Relaxed structures from a DFT study of Mo (Im-3m); in uniaxial strain normal to (100)

They can include metastable forms, forms that only their symmetry keeps from distorting, and reference structures, such as a clean host or a free molecule. Many lattices were held, and may come from another functional.

The crystal (Mo), relaxed in r2SCAN with its uniaxial tensile strain held at 1.2% and no other strain:
{"group": "I4/mmm", "cell": {"a": 3.151, "c": 3.189}, "sites": [["Mo", "2a", 0, 0, 0]]}

The crystal (Mo), relaxed in r2SCAN with its uniaxial tensile strain held at 3% and no other strain:
{"group": "I4/mmm", "cell": {"a": 3.151, "c": 3.246}, "sites": [["Mo", "2a", 0, 0, 0]]}

The crystal (Mo), relaxed in r2SCAN with its uniaxial tensile strain held at 6% and no other strain:
{"group": "I4/mmm", "cell": {"a": 3.151, "c": 3.34}, "sites": [["Mo", "2a", 0, 0, 0]]}

The crystal (Mo), relaxed in r2SCAN with its uniaxial tensile strain held at 9% and no other strain:
{"group": "I4/mmm", "cell": {"a": 3.151, "c": 3.435}, "sites": [["Mo", "2a", 0, 0, 0]]}

The crystal (Mo), relaxed in r2SCAN with its uniaxial tensile strain held at 12% and no other strain:
{"group": "I4/mmm", "cell": {"a": 3.151, "c": 3.53}, "sites": [["Mo", "2a", 0, 0, 0]]}

The crystal (Mo), relaxed in r2SCAN with its uniaxial tensile strain held at 15% and no other strain:
{"group": "I4/mmm", "cell": {"a": 3.151, "c": 3.624}, "sites": [["Mo", "2a", 0, 0, 0]]}

The crystal (Mo), relaxed in r2SCAN with its uniaxial tensile strain held at 18% and no other strain:
{"group": "I4/mmm", "cell": {"a": 3.151, "c": 3.719}, "sites": [["Mo", "2a", 0, 0, 0]]}

The crystal (Mo), relaxed in r2SCAN with its uniaxial tensile strain held at 21% and no other strain:
{"group": "I4/mmm", "cell": {"a": 3.151, "c": 3.813}, "sites": [["Mo", "2a", 0, 0, 0]]}

The crystal (Mo), relaxed in r2SCAN with its uniaxial tensile strain held at 24% and no other strain:
{"group": "I4/mmm", "cell": {"a": 3.151, "c": 3.908}, "sites": [["Mo", "2a", 0, 0, 0]]}

The crystal (Mo), relaxed in r2SCAN with its uniaxial tensile strain held at 27% and no other strain:
{"group": "I4/mmm", "cell": {"a": 3.151, "c": 4.002}, "sites": [["Mo", "2a", 0, 0, 0]]}

The crystal (Mo), relaxed in r2SCAN with its uniaxial tensile strain held at 30% and no other strain:
{"group": "I4/mmm", "cell": {"a": 3.151, "c": 4.097}, "sites": [["Mo", "2a", 0, 0, 0]]}

The crystal (Mo), relaxed in r2SCAN with its uniaxial tensile strain held at 33% and no other strain:
{"group": "I4/mmm", "cell": {"a": 3.151, "c": 4.191}, "sites": [["Mo", "2a", 0, 0, 0]]}

The crystal (Mo), relaxed in PBEsol with its uniaxial tensile strain held at 1.2% and no other strain:
{"group": "I4/mmm", "cell": {"a": 3.13, "c": 3.168}, "sites": [["Mo", "2a", 0, 0, 0]]}

The crystal (Mo), relaxed in PBEsol with its uniaxial tensile strain held at 3% and no other strain:
{"group": "I4/mmm", "cell": {"a": 3.13, "c": 3.224}, "sites": [["Mo", "2a", 0, 0, 0]]}

The crystal (Mo), relaxed in PBEsol with its uniaxial tensile strain held at 6% and no other strain:
{"group": "I4/mmm", "cell": {"a": 3.13, "c": 3.318}, "sites": [["Mo", "2a", 0, 0, 0]]}

The crystal (Mo), relaxed in PBEsol with its uniaxial tensile strain held at 9% and no other strain:
{"group": "I4/mmm", "cell": {"a": 3.13, "c": 3.412}, "sites": [["Mo", "2a", 0, 0, 0]]}

The crystal (Mo), relaxed in PBEsol with its uniaxial tensile strain held at 12% and no other strain:
{"group": "I4/mmm", "cell": {"a": 3.13, "c": 3.506}, "sites": [["Mo", "2a", 0, 0, 0]]}

The crystal (Mo), relaxed in PBEsol with its uniaxial tensile strain held at 15% and no other strain:
{"group": "I4/mmm", "cell": {"a": 3.13, "c": 3.6}, "sites": [["Mo", "2a", 0, 0, 0]]}

The crystal (Mo), relaxed in PBEsol with its uniaxial tensile strain held at 18% and no other strain:
{"group": "I4/mmm", "cell": {"a": 3.13, "c": 3.694}, "sites": [["Mo", "2a", 0, 0, 0]]}

The crystal (Mo), relaxed in PBEsol with its uniaxial tensile strain held at 21% and no other strain:
{"group": "I4/mmm", "cell": {"a": 3.13, "c": 3.788}, "sites": [["Mo", "2a", 0, 0, 0]]}

The crystal (Mo), relaxed in PBEsol with its uniaxial tensile strain held at 24% and no other strain:
{"group": "I4/mmm", "cell": {"a": 3.13, "c": 3.882}, "sites": [["Mo", "2a", 0, 0, 0]]}

The crystal (Mo), relaxed in PBEsol with its uniaxial tensile strain held at 27% and no other strain:
{"group": "I4/mmm", "cell": {"a": 3.13, "c": 3.976}, "sites": [["Mo", "2a", 0, 0, 0]]}

The crystal (Mo), relaxed in PBEsol with its uniaxial tensile strain held at 30% and no other strain:
{"group": "I4/mmm", "cell": {"a": 3.13, "c": 4.07}, "sites": [["Mo", "2a", 0, 0, 0]]}

The crystal (Mo), relaxed in PBEsol with its uniaxial tensile strain held at 33% and no other strain:
{"group": "I4/mmm", "cell": {"a": 3.13, "c": 4.163}, "sites": [["Mo", "2a", 0, 0, 0]]}

The crystal (Mo), relaxed in PBEsol with its uniaxial tensile strain held at 36% and no other strain:
{"group": "I4/mmm", "cell": {"a": 3.13, "c": 4.257}, "sites": [["Mo", "2a", 0, 0, 0]]}

The crystal (Mo), relaxed in RPBE with its uniaxial tensile strain held at 1.2% and no other strain:
{"group": "I4/mmm", "cell": {"a": 3.176, "c": 3.214}, "sites": [["Mo", "2a", 0, 0, 0]]}

The crystal (Mo), relaxed in RPBE with its uniaxial tensile strain held at 3% and no other strain:
{"group": "I4/mmm", "cell": {"a": 3.176, "c": 3.271}, "sites": [["Mo", "2a", 0, 0, 0]]}

The crystal (Mo), relaxed in RPBE with its uniaxial tensile strain held at 6% and no other strain:
{"group": "I4/mmm", "cell": {"a": 3.176, "c": 3.366}, "sites": [["Mo", "2a", 0, 0, 0]]}

The crystal (Mo), relaxed in RPBE with its uniaxial tensile strain held at 9% and no other strain:
{"group": "I4/mmm", "cell": {"a": 3.176, "c": 3.461}, "sites": [["Mo", "2a", 0, 0, 0]]}

The crystal (Mo), relaxed in RPBE with its uniaxial tensile strain held at 12% and no other strain:
{"group": "I4/mmm", "cell": {"a": 3.176, "c": 3.557}, "sites": [["Mo", "2a", 0, 0, 0]]}

The crystal (Mo), relaxed in RPBE with its uniaxial tensile strain held at 15% and no other strain:
{"group": "I4/mmm", "cell": {"a": 3.176, "c": 3.652}, "sites": [["Mo", "2a", 0, 0, 0]]}

The crystal (Mo), relaxed in RPBE with its uniaxial tensile strain held at 18% and no other strain:
{"group": "I4/mmm", "cell": {"a": 3.176, "c": 3.747}, "sites": [["Mo", "2a", 0, 0, 0]]}

The crystal (Mo), relaxed in RPBE with its uniaxial tensile strain held at 21% and no other strain:
{"group": "I4/mmm", "cell": {"a": 3.176, "c": 3.842}, "sites": [["Mo", "2a", 0, 0, 0]]}

The crystal (Mo), relaxed in RPBE with its uniaxial tensile strain held at 24% and no other strain:
{"group": "I4/mmm", "cell": {"a": 3.176, "c": 3.938}, "sites": [["Mo", "2a", 0, 0, 0]]}

The crystal (Mo), relaxed in RPBE with its uniaxial tensile strain held at 27% and no other strain:
{"group": "I4/mmm", "cell": {"a": 3.176, "c": 4.033}, "sites": [["Mo", "2a", 0, 0, 0]]}

The crystal (Mo), relaxed in RPBE with its uniaxial tensile strain held at 30% and no other strain:
{"group": "I4/mmm", "cell": {"a": 3.176, "c": 4.128}, "sites": [["Mo", "2a", 0, 0, 0]]}

The crystal (Mo), relaxed in RPBE with its uniaxial tensile strain held at 33% and no other strain:
{"group": "I4/mmm", "cell": {"a": 3.176, "c": 4.223}, "sites": [["Mo", "2a", 0, 0, 0]]}
